Relaxed surfaces of Sr2PtO4 (P-62m)

Miller indices refer to the conventional cell with roughly a = 9.8 Å, c = 3.3 Å. A slab's termination, or an adsorbate's site, needn't be the most stable one. Unless it was free, the lattice is the bulk crystal's, which may come from another functional.

A (10-10) slab (24 O, 6 Pt and 12 Sr atoms), relaxed in r2SCAN:
42
Lattice="3.3096 0 0 0 10.0435 0 0 0 31.7654" pbc="T T F"
O 1.655 7.391 8.025
Sr 1.655 3.334 8.518
O 0 4.88 8.584
Sr 1.655 9.812 8.876
Pt 0 6.798 9.099
O 0 1.615 9.184
O 0 8.617 10.017
O 1.655 6.238 10.258
O 1.655 3.074 11.236
Pt 0 1.767 11.313
O 1.655 0.57 11.39
Sr 0 4.908 11.384
Sr 1.655 8.17 11.796
O 1.655 5.911 13.235
O 0 1.865 13.343
O 0 8.453 13.529
Sr 1.655 3.457 14.253
Pt 0 6.586 14.393
Sr 1.655 0.074 14.457
O 0 4.826 15.403
O 1.655 7.146 15.475
O 1.655 2.124 16.291
O 0 9.847 16.362
Sr 1.655 5.096 17.309
Pt 0 1.564 17.372
Sr 1.655 8.478 17.513
O 0 3.431 18.236
O 0 6.887 18.422
O 1.655 0.889 18.531
Sr 1.655 3.148 19.97
O 1.655 5.592 20.376
Sr 0 9.93 20.382
Pt 0 6.789 20.453
O 1.655 8.095 20.53
O 1.655 1.216 21.508
O 0 3.596 21.748
O 0 6.637 22.581
Pt 0 1.776 22.667
Sr 1.655 4.79 22.889
Sr 1.655 8.356 23.248
O 0 9.901 23.182
O 1.655 2.369 23.74

A (11-21) slab (48 O, 12 Pt and 24 Sr atoms), relaxed in r2SCAN with the first 32 atoms held:
84
Lattice="10.5748 0 0 -3.7337 9.8937 0 0 0 25.7533" pbc="T T F"
Sr 7.359 5.545 10.976
Sr 2.59 8.843 10.976
O 8.387 0.431 11.381
O -2.558 7.999 11.381
Pt 6.357 9.193 11.356
Pt 5.112 2.519 11.477
Pt 0.551 5.672 11.477
Sr 9.09 2.724 11.856
Sr -0.661 9.467 11.856
O 0.669 0.968 12.001
Sr 4.109 5.942 11.979
O 5.155 0.715 12.438
Sr 2.072 2.996 12.358
O -1.152 5.075 12.438
O 6.776 3.088 12.526
O 0.496 7.429 12.526
O 4.358 3.467 13.227
O 1.705 5.302 13.227
O 6.191 5.807 13.253
O 3.247 7.842 13.253
O 6.302 9.114 13.401
Sr 7.359 0.447 13.739
Sr -2.18 7.043 13.739
Pt 0.551 0.797 14.119
O 9.423 1.929 14.144
O -1.522 9.497 14.144
Pt 6.148 4.017 14.24
Pt 1.587 7.17 14.24
Sr 4.109 1.071 14.619
Sr -0.449 4.222 14.619
Sr 5.144 7.44 14.742
O 1.705 2.466 14.764
O 4.311 2.535 7.812
O 0.85 4.929 7.812
O 2.597 0.184 7.903
O -0.745 2.495 7.903
O 4.23 6.117 8.06
Sr 6.14 4.191 8.221
Sr 1.753 7.224 8.221
Pt 4.221 0.851 8.647
Pt -0.694 4.25 8.647
O 6.874 6.42 8.688
O 3.579 8.698 8.688
Pt 5.229 7.562 8.803
Sr 8.064 1.051 8.918
Sr -1.864 7.915 8.918
Sr 2.918 4.22 9.123
Sr 1.016 1.47 9.226
O 6.437 9.31 9.294
O 8.207 3.654 9.563
O 0.521 8.969 9.563
O 5.776 1.468 9.855
O -0.666 5.922 9.855
O 5.085 4.284 10.434
O 2.213 6.27 10.434
O 3.292 2.083 10.692
O 0.787 3.816 10.692
O 5.285 7.644 10.762
O 7.861 4.376 15.07
Sr 3.142 4.545 15.15
O 1.318 8.9 15.07
O 6.114 2.284 15.39
O -0.022 6.527 15.39
O 5.423 5.142 15.867
O 2.896 6.889 15.867
O 7.254 7.492 15.985
O 4.448 9.432 15.985
O 0.487 0.705 16.175
Sr 8.412 2.127 16.401
Sr -0.98 8.622 16.401
Pt 1.605 2.321 16.803
O 3.246 1.132 16.961
O -0.087 3.437 16.961
Pt 6.965 5.881 17.197
Pt 3.043 8.593 17.197
O 2.682 3.878 17.49
Sr 6.226 9.004 17.512
Sr 5.242 2.233 17.709
Sr 0.239 5.693 17.709
O 6.932 0.382 18.083
Sr 3.977 5.752 18.054
O -2.091 6.62 18.083
O 6.217 4.472 18.281
O 1.989 7.396 18.281

A (22-41) slab (72 O, 18 Pt and 36 Sr atoms), relaxed in r2SCAN with the first 49 atoms held:
126
Lattice="12.0286 0 0 -0.5506 12.0159 0 0 0 28.2226" pbc="T T F"
O 8.727 2.07 11.648
O 1.668 8.813 11.648
O 11.601 2.143 11.701
O 1.61 11.687 11.701
Sr 9.106 9.533 12.404
O 6.823 0.101 12.521
O -0.212 6.821 12.521
Sr 9.531 5.967 12.678
Sr 5.525 9.794 12.678
O 11.572 9.779 12.662
O 9.239 12.007 12.662
Sr 1.695 1.775 12.856
O 4.534 4.747 12.915
O 7.418 7.766 12.887
O 7.408 4.795 12.99
Pt 5.948 6.227 12.954
O 4.451 7.619 12.99
Pt 10.141 2.038 13.129
Pt 1.572 10.224 13.129
Sr 6.374 2.476 13.404
Sr 2.181 6.481 13.404
O 10.548 3.977 13.649
O 3.49 10.719 13.649
O 3.981 1.577 13.701
O 1.393 4.049 13.701
Sr 10.927 11.44 14.404
O 8.644 2.007 14.522
O 1.61 8.727 14.522
O 11.611 1.898 14.663
Sr 11.352 7.874 14.678
O 1.364 11.686 14.663
Sr 7.346 11.701 14.678
Sr 3.517 3.682 14.856
O 6.355 6.653 14.915
O 9.239 9.672 14.888
O 9.229 6.702 14.99
Pt 7.77 8.134 14.954
O 6.273 9.526 14.99
Pt 3.944 0.115 15.129
Pt -0.066 3.945 15.129
Sr 8.196 4.382 15.405
Sr 4.002 8.388 15.405
O 5.861 0.61 15.649
O 0.341 5.883 15.649
O 5.803 3.484 15.701
O 3.215 5.956 15.701
Sr 1.271 1.33 16.405
O 10.466 3.914 16.522
O 3.431 10.634 16.522
O 9.553 7.667 8.088
O 7.222 9.894 8.088
Sr 5.603 5.866 8.423
Sr 9.614 10.064 8.403
Sr 5.529 1.84 8.667
Sr 1.585 5.608 8.667
O 7.909 5.571 8.789
O 5.203 8.156 8.789
O 3.808 3.987 8.856
O 3.606 0.853 9.148
O 0.927 0.971 9.065
O 0.687 3.641 9.148
Pt 9.878 6.132 9.113
Pt 5.674 10.148 9.113
Pt 2.225 2.329 9.202
Sr 10.647 2.407 9.504
Sr 1.917 10.746 9.504
O 6.791 0.057 9.709
O 9.785 0.086 9.697
O -0.254 6.787 9.709
O -0.362 9.779 9.697
Sr 7.575 7.93 9.887
O 10.033 4.65 10.392
O 4.186 10.235 10.392
Sr 7.645 4.088 10.75
Sr 3.734 7.824 10.75
O 5.58 2.864 10.837
O 2.605 5.706 10.837
Pt 4.165 4.361 10.905
O 5.61 5.873 10.874
O 2.792 2.923 10.992
O 9.776 7.943 10.979
O 7.487 10.129 10.979
Sr 11.237 11.764 10.997
Pt 8.288 0.083 11.126
Pt -0.297 8.283 11.126
Sr 4.546 0.492 11.508
Sr 0.283 4.564 11.508
Sr 9.871 1.561 16.586
Sr 1.107 9.932 16.586
O 10.978 11.493 16.591
O 3.726 1.598 16.675
O 1.425 3.796 16.675
Sr 5.286 5.534 16.933
O 8.161 8.543 17.025
Pt 9.613 10.064 17.014
Pt 5.81 2.022 17.092
Pt 1.754 5.896 17.092
O 11.052 8.622 17.054
O 8.107 11.435 17.054
O 7.724 2.231 17.28
Sr 10.07 6.328 17.294
O 1.875 7.818 17.28
Sr 5.861 10.349 17.294
O 7.558 5.584 17.65
O 5.233 7.806 17.65
O 5.85 0.533 18.497
O 5.75 3.531 18.463
O 0.264 5.868 18.497
O 3.264 5.905 18.463
Sr 3.141 3.288 18.584
O 1.443 1.511 18.944
Sr 11.364 3.706 18.927
O 10.079 10.551 18.917
Sr 3.182 11.522 18.927
O 10.648 1.365 18.988
Sr 7.177 7.513 18.972
O 0.876 10.699 18.988
Pt 0.004 0.004 19.065
Pt 7.642 4.242 19.111
Pt 3.888 7.829 19.111
Sr 8.153 0.824 19.248
Sr 0.45 8.182 19.248
O 9.317 5.107 19.442
O 4.675 9.541 19.442
O 7.686 2.954 20.399
O 2.599 7.814 20.399

A (22-41) slab (72 O, 18 Pt and 36 Sr atoms), relaxed in r2SCAN with the first 49 atoms held:
126
Lattice="12.0286 0 0 -0.5506 12.0159 0 0 0 28.2226" pbc="T T F"
O 8.727 2.07 11.648
O 1.668 8.813 11.648
O 11.601 2.143 11.701
O 1.61 11.687 11.701
Sr 9.106 9.533 12.404
O 6.823 0.101 12.521
O -0.212 6.821 12.521
Sr 9.531 5.967 12.678
Sr 5.525 9.794 12.678
O 11.572 9.779 12.662
O 9.239 12.007 12.662
Sr 1.695 1.775 12.856
O 4.534 4.747 12.915
O 7.418 7.766 12.887
O 7.408 4.795 12.99
Pt 5.948 6.227 12.954
O 4.451 7.619 12.99
Pt 10.141 2.038 13.129
Pt 1.572 10.224 13.129
Sr 6.374 2.476 13.404
Sr 2.181 6.481 13.404
O 10.548 3.977 13.649
O 3.49 10.719 13.649
O 3.981 1.577 13.701
O 1.393 4.049 13.701
Sr 10.927 11.44 14.404
O 8.644 2.007 14.522
O 1.61 8.727 14.522
O 11.611 1.898 14.663
Sr 11.352 7.874 14.678
O 1.364 11.686 14.663
Sr 7.346 11.701 14.678
Sr 3.517 3.682 14.856
O 6.355 6.653 14.915
O 9.239 9.672 14.888
O 9.229 6.702 14.99
Pt 7.77 8.134 14.954
O 6.273 9.526 14.99
Pt 3.944 0.115 15.129
Pt -0.066 3.945 15.129
Sr 8.196 4.382 15.405
Sr 4.002 8.388 15.405
O 5.861 0.61 15.649
O 0.341 5.883 15.649
O 5.803 3.484 15.701
O 3.215 5.956 15.701
Sr 1.271 1.33 16.405
O 10.466 3.914 16.522
O 3.431 10.634 16.522
O 9.566 7.669 8.094
O 7.223 9.907 8.094
Sr 5.606 5.869 8.423
Sr 9.622 10.072 8.392
Sr 5.527 1.842 8.666
Sr 1.588 5.606 8.666
O 7.91 5.573 8.785
O 5.206 8.157 8.785
O 3.807 3.985 8.856
O 3.604 0.852 9.147
O 0.925 0.969 9.066
O 0.686 3.639 9.147
Pt 9.888 6.127 9.111
Pt 5.668 10.158 9.111
Pt 2.223 2.327 9.203
Sr 10.646 2.408 9.506
Sr 1.918 10.745 9.506
O 6.788 0.067 9.711
O 9.782 0.086 9.696
O -0.244 6.784 9.711
O -0.362 9.776 9.696
Sr 7.585 7.94 9.861
O 10.035 4.651 10.394
O 4.186 10.238 10.394
Sr 7.643 4.092 10.747
Sr 3.738 7.822 10.747
O 5.581 2.863 10.838
O 2.605 5.706 10.838
Pt 4.165 4.36 10.906
O 5.608 5.871 10.872
O 2.791 2.922 10.992
O 9.779 7.943 10.98
O 7.487 10.132 10.98
Sr 11.237 11.764 10.997
Pt 8.288 0.084 11.128
Pt -0.295 8.283 11.128
Sr 4.546 0.495 11.507
Sr 0.286 4.564 11.507
Sr 9.872 1.562 16.591
Sr 1.108 9.933 16.591
O 10.978 11.493 16.593
O 3.724 1.604 16.662
O 1.432 3.794 16.662
Sr 5.272 5.52 16.942
O 8.164 8.547 17.021
Pt 9.614 10.065 17.011
Pt 5.802 2.021 17.092
Pt 1.753 5.889 17.092
O 11.054 8.626 17.058
O 8.111 11.437 17.058
O 7.722 2.222 17.283
Sr 10.077 6.337 17.29
O 1.866 7.816 17.283
Sr 5.869 10.357 17.29
O 7.547 5.597 17.631
O 5.246 7.795 17.631
O 5.829 0.536 18.497
O 5.746 3.519 18.472
O 0.268 5.847 18.497
O 3.252 5.901 18.472
Sr 3.117 3.263 18.588
O 1.435 1.502 18.949
O 10.076 10.549 18.919
O 10.644 1.359 18.989
Sr 11.276 3.731 18.981
Sr 7.197 7.534 18.982
O 0.871 10.695 18.989
Sr 3.211 11.435 18.981
Pt 0.004 0.004 19.066
Pt 7.63 4.276 19.084
Pt 3.922 7.818 19.084
Sr 8.138 0.831 19.255
Sr 0.458 8.168 19.255
O 9.299 5.197 19.448
O 4.766 9.527 19.448
O 7.784 2.986 20.37
O 2.627 7.912 20.37

A (20-21) slab (48 O, 12 Pt and 24 Sr atoms), relaxed in r2SCAN with the first 38 atoms held:
84
Lattice="10.0435 0 0 5.0218 10.9301 0 0 0 26.9396" pbc="T T F"
O 9.112 1.723 11.31
Sr 11.643 7.215 11.29
O 5.169 9.884 11.339
Pt 3.201 4.009 11.651
Sr 10.044 4.009 11.651
Sr 1.599 0.802 12.011
O 9.112 6.294 11.991
O 10.191 9.064 11.963
Sr 5.022 0.699 12.089
Pt 8.443 8.219 12.605
O 12.862 10.899 12.645
O 6.65 2.584 12.734
O 3.247 2.382 12.889
O 4.408 5.011 12.967
Sr 6.845 5.011 12.967
O 11.906 5.011 12.967
O 13.29 7.64 13.046
O 6.65 7.437 13.201
Pt 8.443 1.802 13.33
O 7.84 10.052 13.289
Sr 5.022 9.322 13.845
O 9.112 3.727 13.944
Sr 11.643 9.219 13.923
O 10.191 0.958 13.972
Pt 3.201 6.013 14.284
Sr 10.044 6.013 14.284
O 5.169 0.138 14.596
Sr 1.599 2.806 14.645
O 9.112 8.298 14.624
Sr 5.022 2.703 14.723
Pt 8.443 10.223 15.239
O 7.84 1.973 15.279
O 6.65 4.589 15.368
O 3.247 4.386 15.522
O 4.408 7.015 15.601
Sr 6.845 7.015 15.601
O 11.906 7.015 15.601
O 13.29 9.644 15.68
O 2.881 3.179 7.886
O 2.215 0.605 7.952
Sr 10.414 2.14 8.62
Sr 11.871 5.142 8.651
O 9.428 0.068 9.016
Pt 3.335 1.752 9.036
O 10.305 7.073 9.197
O 9.316 4.455 9.31
Sr 6.538 9.731 9.266
Sr 10.402 9.601 9.493
Pt 8.666 6.228 10.033
O 6.725 0.581 10.114
Sr 6.807 2.968 10.139
O 3.461 0.172 10.218
O 12.828 8.995 10.241
O 4.348 2.884 10.398
O 3.204 5.645 10.432
O 1.737 3.18 10.533
O 6.902 5.389 10.563
O 7.878 8.062 10.637
Pt 13.505 10.765 10.713
Sr 5.001 7.147 11.237
O 2.729 1.048 15.802
O 6.643 9.451 15.927
Pt 8.445 3.765 15.955
Sr 9.968 0.454 16.326
O 9.148 5.652 16.368
O 10.222 3.033 16.592
Sr 6.428 0.527 16.745
Pt 13.452 8.032 16.899
Sr 9.845 7.96 17.007
O 4.887 2.205 17.185
O 9.027 10.339 17.235
Sr 11.896 5.082 17.435
Sr 5.39 4.489 17.613
Pt 3.114 1.426 17.7
O 7.755 3.323 17.763
O 3.694 6.438 18.059
O 14.26 9.194 18.088
O 7.646 7.187 18.193
O 1.274 0.756 18.372
Sr 6.655 9.395 18.407
O 2.654 3.028 18.527
Sr 9.96 2.764 18.917
Pt 8.862 6.321 19.29
O 10.209 5.119 19.474
